Relaxed structures: C2/c PrNbO4(110) on I4/mmm BaO2(001)

3 cells of PrNbO4(110) on 7 of BaO2(001), with [001] along [110]; the film is strained by +3.8% and −1.4% in the plane and −1.0% along its normal. The learned potential PET-MAD placed the film on the substrate, for up to three pairs of terminations. DFT then relaxed up to 6 Å on each side of the interface, with the rest of the substrate held and the rest of the film rigid, and the same atoms of each slab alone.

The interface (42 Ba, 24 Nb, 180 O and 24 Pr atoms), relaxed in r2SCAN+rVV10:
270
Lattice="3.7904 3.7904 0 -15.1614 11.3711 0 0 0 53.76" pbc="T T F"
O -3.794 3.781 7.303
O -0.004 3.781 7.303
O -7.585 7.572 7.303
O -3.794 7.572 7.303
O -11.375 11.362 7.303
O -7.585 11.362 7.303
O -11.375 15.152 7.303
Ba -1.9 1.881 8.061
Ba -5.691 5.672 8.061
Ba -1.9 5.672 8.061
Ba -9.481 9.462 8.061
Ba -5.691 9.462 8.061
Ba -13.272 13.252 8.061
Ba -9.481 13.252 8.061
O -3.797 3.783 8.796
O -0.006 3.783 8.796
O 3.784 3.783 8.796
O -7.587 7.573 8.796
O -3.797 7.573 8.796
O -11.377 11.364 8.796
O -7.587 11.364 8.796
O -1.898 1.897 10.7
O 1.892 1.896 10.7
O -5.688 5.687 10.7
O -1.898 5.687 10.7
O -9.479 9.477 10.7
O -5.688 9.477 10.7
O -9.479 13.268 10.7
Ba -3.794 3.784 11.441
Ba -0.003 3.784 11.441
Ba -7.584 7.574 11.441
Ba -3.794 7.574 11.441
Ba -11.374 11.365 11.441
Ba -7.584 11.365 11.441
Ba -11.374 15.155 11.441
O -1.895 1.895 12.178
O 1.895 1.895 12.178
O -5.685 5.686 12.178
O -1.895 5.686 12.178
O -9.476 9.476 12.178
O -5.685 9.476 12.178
O -9.476 13.266 12.178
O 0 0 14.095
O -3.79 3.79 14.095
O 0 3.79 14.095
O -7.581 7.581 14.095
O -3.79 7.581 14.095
O -11.371 11.371 14.095
O -7.581 11.371 14.095
Ba -1.895 1.895 14.84
Ba 1.895 1.895 14.84
Ba -5.685 5.686 14.84
Ba -1.895 5.686 14.84
Ba -9.476 9.476 14.84
Ba -5.685 9.476 14.84
Ba -9.476 13.266 14.84
O 0 0 15.585
O -3.79 3.79 15.585
O 0 3.79 15.585
O -7.581 7.581 15.585
O -3.79 7.581 15.585
O -11.371 11.371 15.585
O -7.581 11.371 15.585
O -1.895 1.895 17.501
O 1.895 1.895 17.501
O -5.685 5.686 17.501
O -1.895 5.686 17.501
O -9.476 9.476 17.501
O -5.685 9.476 17.501
O -9.476 13.266 17.501
Ba 0 0 18.246
Ba -3.79 3.79 18.246
Ba 0 3.79 18.246
Ba -7.581 7.581 18.246
Ba -3.79 7.581 18.246
Ba -11.371 11.371 18.246
Ba -7.581 11.371 18.246
O -1.895 1.895 18.991
O 1.895 1.895 18.991
O -5.685 5.686 18.991
O -1.895 5.686 18.991
O -9.476 9.476 18.991
O -5.685 9.476 18.991
O -9.476 13.266 18.991
O 0 0 20.908
O -3.79 3.79 20.908
O 0 3.79 20.908
O -7.581 7.581 20.908
O -3.79 7.581 20.908
O -11.371 11.371 20.908
O -7.581 11.371 20.908
Ba -1.897 1.876 21.633
Ba -1.89 5.671 21.649
Ba -9.504 9.441 21.625
Ba -9.489 13.291 21.643
Ba -5.679 5.731 21.66
Ba -5.684 9.478 21.731
Ba -13.24 13.264 21.681
O 0.008 0.028 22.379
O -3.817 3.799 22.384
O -0.022 3.769 22.393
O -7.594 7.601 22.402
O -3.765 7.632 22.391
O -7.627 11.319 22.364
O -11.308 11.359 22.398
O -1.9 1.738 24.243
O -9.399 13.443 24.208
O -2.001 5.712 24.311
O -13.19 13.333 24.424
O -5.634 5.896 24.489
O -5.679 9.68 24.624
O -9.557 9.252 24.75
Ba -7.823 11.346 24.804
Ba -3.678 3.582 24.963
Ba -3.671 7.735 25.031
Ba -15.057 11.401 24.954
Ba -0.128 3.771 25.177
Ba -11.35 11.332 25.528
O -1.894 1.721 25.728
O -9.517 13.325 25.679
O -1.956 5.722 25.802
O 1.952 2.042 25.89
O -5.12 5.7 25.853
Ba -7.543 7.529 25.877
O -5.993 9.699 26.085
O -9.886 9.011 26.176
O -9.183 11.49 27.642
O -3.27 9.04 27.697
O -0.341 3.034 27.814
O -3.372 3.141 28.048
Pr -4.476 5.185 28.072
Pr -6.816 11.404 28.063
Pr 2.058 2.637 28.176
O -11.892 11.934 28.219
O -10.804 14.607 28.538
O -2.125 5.388 28.729
O -8.31 7.62 28.72
O -6.208 9.246 28.691
Nb -1.766 2.824 28.958
Nb -4.404 8.977 29.148
Nb -10.353 11.389 29.065
O 1.933 4.763 29.295
O -4.526 7.109 29.407
O -10.68 9.551 29.361
O -5.441 4.271 29.963
O -8.136 10.591 29.986
O 1.073 1.786 30.075
Nb -7.864 8.727 30.213
Nb -1.614 6.202 30.292
Nb -14.138 11.284 30.255
O -10.057 12.567 30.548
O -1.289 3.631 30.645
O -7.596 5.924 30.769
O 0.092 6.008 31.077
O -12.436 11.042 31.079
O -6.347 8.448 31.258
O -9.245 8.203 31.36
O -11.762 14.608 31.37
Pr 1.007 3.794 31.51
O -2.95 5.764 31.498
Pr -11.606 8.793 31.538
Pr -5.321 6.239 31.576
Pr -11.532 12.565 32.738
O 1.218 1.658 32.847
Pr -2.683 3.703 32.758
O -5.104 4.155 32.832
Pr -5.214 10.026 32.787
O -7.641 10.498 32.838
O -1.81 1.424 33.241
O -4.337 7.741 33.241
O -10.654 10.268 33.241
O -0.371 3.792 33.583
O -6.688 6.319 33.583
O -9.215 12.636 33.583
Nb -0.107 1.289 34.085
Nb -2.634 7.606 34.085
Nb -8.952 10.133 34.085
O -2.582 5.777 34.326
O -8.899 8.304 34.326
O -11.426 14.621 34.326
O -3.55 2.763 34.881
O -6.077 9.08 34.881
O -12.394 11.607 34.881
Nb 0.301 4.724 35.125
Nb -6.016 7.251 35.125
Nb -12.334 9.778 35.125
O 0.562 2.231 35.624
O -5.755 4.757 35.624
O -8.282 11.075 35.624
O 2.007 4.594 35.967
O -4.311 7.121 35.967
O -10.628 9.648 35.967
O -1.027 4.35 36.36
Pr -3.433 4.81 36.417
O -7.344 6.877 36.36
Pr -9.75 7.337 36.417
O -9.871 13.194 36.36
Pr -12.277 13.654 36.417
Pr -0.811 2.288 37.68
O -3.216 2.751 37.739
Pr -3.338 8.605 37.68
O -5.742 9.068 37.739
Pr -9.656 11.132 37.68
O -12.06 11.595 37.739
O -2.455 6.294 38.129
O -8.773 8.821 38.129
O -15.09 11.348 38.129
O 1.511 2.345 38.471
O -4.807 4.872 38.471
O -7.334 11.189 38.471
Nb -0.753 6.159 38.972
Nb -7.07 8.686 38.972
Nb -13.387 11.213 38.972
O -0.7 4.33 39.214
O -7.018 6.857 39.214
O -9.544 13.175 39.214
O -1.669 1.316 39.768
O -4.195 7.633 39.768
O -10.513 10.16 39.768
Nb 2.183 3.277 40.013
Nb -4.135 5.804 40.013
Nb -10.452 8.331 40.013
O -3.873 3.311 40.511
O -6.4 9.628 40.511
O -12.717 12.155 40.511
O -2.429 5.674 40.854
O -8.746 8.201 40.854
O -11.273 14.518 40.854
O 0.855 2.903 41.247
O -5.462 5.43 41.247
O -7.989 11.747 41.247
Pr -1.551 3.363 41.304
Pr -4.078 9.68 41.304
Pr -10.396 12.207 41.304
Pr -1.455 7.128 42.584
Pr -7.772 9.655 42.584
Pr -14.089 12.181 42.584
O -1.35 1.309 42.684
O -3.877 7.626 42.684
O -10.194 10.153 42.684
O -0.515 4.929 42.978
O -6.832 7.456 42.978
O -13.149 9.982 42.978
O -2.942 3.549 43.474
O -5.469 9.867 43.474
O -11.786 12.393 43.474
Nb 1.11 4.666 43.9
Nb -5.207 7.193 43.9
Nb -11.525 9.72 43.9
O 1.129 2.789 44.14
O -5.189 5.316 44.14
O -7.715 11.633 44.14
O -2.303 6.295 44.795
O -8.62 8.822 44.795
O -14.938 11.348 44.795
Nb -2.435 4.424 45.085
Nb -8.752 6.951 45.085
Nb -11.279 13.268 45.085
O -2.101 1.701 45.453
O -4.628 8.018 45.453
O -10.946 10.545 45.453
O -0.739 4.055 45.758
O -7.056 6.582 45.758
O -9.583 12.899 45.758
Pr 0.178 1.96 46.051
Pr -2.349 8.278 46.051
Pr -8.666 10.805 46.051
O -3.734 4.309 46.367
O -6.261 10.626 46.367
O -12.578 13.153 46.367

The strained slab of C2/c PrNbO4(110) alone (24 Nb, 96 O and 24 Pr atoms), relaxed in r2SCAN+rVV10:
144
Lattice="3.7904 3.7904 0 -15.1614 11.3711 0 0 0 32" pbc="T T F"
O -0.45 2.82 6.736
O -6.792 5.365 6.732
O -9.308 11.617 6.708
Pr 1.929 2.628 7.106
Pr -4.396 5.19 7.107
Pr -6.946 11.424 7.088
O -3.399 3.121 7.324
O -12.211 11.938 7.339
O -6.008 9.34 7.355
O -2.067 5.519 7.632
O -10.909 14.393 7.606
O -8.399 7.859 7.657
Nb -1.741 2.692 8.027
Nb -4.29 9.05 8.025
Nb -10.566 11.48 8.033
O 1.901 4.618 8.327
O -4.393 7.18 8.342
O -10.722 9.611 8.319
O 0.966 1.801 9
O -5.353 4.353 8.992
O -7.95 10.6 8.969
Nb -1.538 6.259 9.226
Nb -7.856 8.714 9.209
Nb -14.163 11.287 9.218
O -1.244 3.623 9.616
O -7.564 6.143 9.641
O -10.082 12.472 9.591
O 0.132 6 10.081
O -6.207 8.52 10.107
O -12.481 11.037 10.07
O -2.886 5.793 10.413
O -9.209 8.299 10.407
O -11.731 14.622 10.399
Pr 1.036 3.779 10.521
Pr -5.277 6.31 10.527
Pr -11.6 8.813 10.52
Pr -2.658 3.736 11.724
Pr -5.187 10.049 11.736
Pr -11.505 12.572 11.72
O 1.244 1.669 11.814
O -5.075 4.199 11.814
O -7.602 10.518 11.816
O -1.781 1.449 12.217
O -4.308 7.766 12.217
O -10.625 10.293 12.217
O -0.342 3.817 12.558
O -6.66 6.344 12.558
O -9.187 12.661 12.558
Nb -0.079 1.314 13.06
Nb -2.606 7.631 13.06
Nb -8.923 10.158 13.06
O -2.553 5.803 13.301
O -8.871 8.329 13.301
O -11.397 14.647 13.301
O -3.522 2.788 13.856
O -6.048 9.105 13.856
O -12.366 11.632 13.856
Nb 0.33 4.75 14.101
Nb -5.988 7.277 14.101
Nb -12.305 9.803 14.101
O 0.591 2.256 14.599
O -5.726 4.783 14.599
O -8.253 11.1 14.599
O 2.035 4.619 14.942
O -4.282 7.146 14.942
O -10.599 9.673 14.942
O -0.998 4.375 15.335
O -7.315 6.902 15.335
O -9.842 13.219 15.335
Pr -3.404 4.835 15.392
Pr -9.722 7.362 15.392
Pr -12.249 13.679 15.392
Pr -0.783 2.313 16.655
O -3.187 2.776 16.714
Pr -3.31 8.63 16.655
O -5.714 9.094 16.714
Pr -9.627 11.157 16.655
O -12.031 11.621 16.714
O -2.426 6.319 17.104
O -8.744 8.846 17.104
O -15.061 11.373 17.104
O 1.539 2.37 17.446
O -4.778 4.897 17.446
O -7.305 11.214 17.446
Nb -0.724 6.184 17.948
Nb -7.041 8.711 17.948
Nb -13.358 11.238 17.948
O -0.672 4.356 18.189
O -6.989 6.883 18.189
O -9.516 13.2 18.189
O -1.64 1.341 18.744
O -4.167 7.659 18.744
O -10.484 10.186 18.744
Nb 2.211 3.303 18.988
Nb -4.106 5.83 18.988
Nb -10.423 8.357 18.988
O -3.845 3.336 19.487
O -6.371 9.653 19.487
O -12.689 12.18 19.487
O -2.4 5.699 19.829
O -8.718 8.226 19.829
O -11.244 14.544 19.829
O 0.884 2.928 20.223
O -5.434 5.455 20.223
O -7.96 11.773 20.223
Pr -1.523 3.388 20.28
Pr -7.84 5.915 20.28
Pr -10.367 12.232 20.28
Pr -1.426 7.153 21.559
Pr -7.744 9.68 21.559
Pr -14.061 12.207 21.559
O -1.322 1.334 21.659
O -3.848 7.651 21.659
O -10.166 10.178 21.659
O -0.486 4.954 21.953
O -6.803 7.481 21.953
O -13.121 10.008 21.953
O -2.913 3.575 22.449
O -5.44 9.892 22.449
O -11.758 12.419 22.449
Nb 1.139 4.691 22.875
Nb -5.179 7.218 22.875
Nb -11.496 9.745 22.875
O 1.157 2.815 23.115
O -5.16 5.342 23.115
O -7.687 11.659 23.115
O -2.274 6.32 23.771
O -8.592 8.847 23.771
O -14.909 11.374 23.771
Nb -2.406 4.449 24.06
Nb -8.724 6.976 24.06
Nb -11.251 13.294 24.06
O -2.073 1.726 24.428
O -4.6 8.044 24.428
O -10.917 10.571 24.428
O -0.71 4.081 24.733
O -7.027 6.607 24.733
O -9.554 12.925 24.733
Pr 0.207 1.986 25.026
Pr -2.32 8.303 25.026
Pr -8.637 10.83 25.026
O -3.705 4.335 25.342
O -6.232 10.652 25.342
O -12.549 13.179 25.342
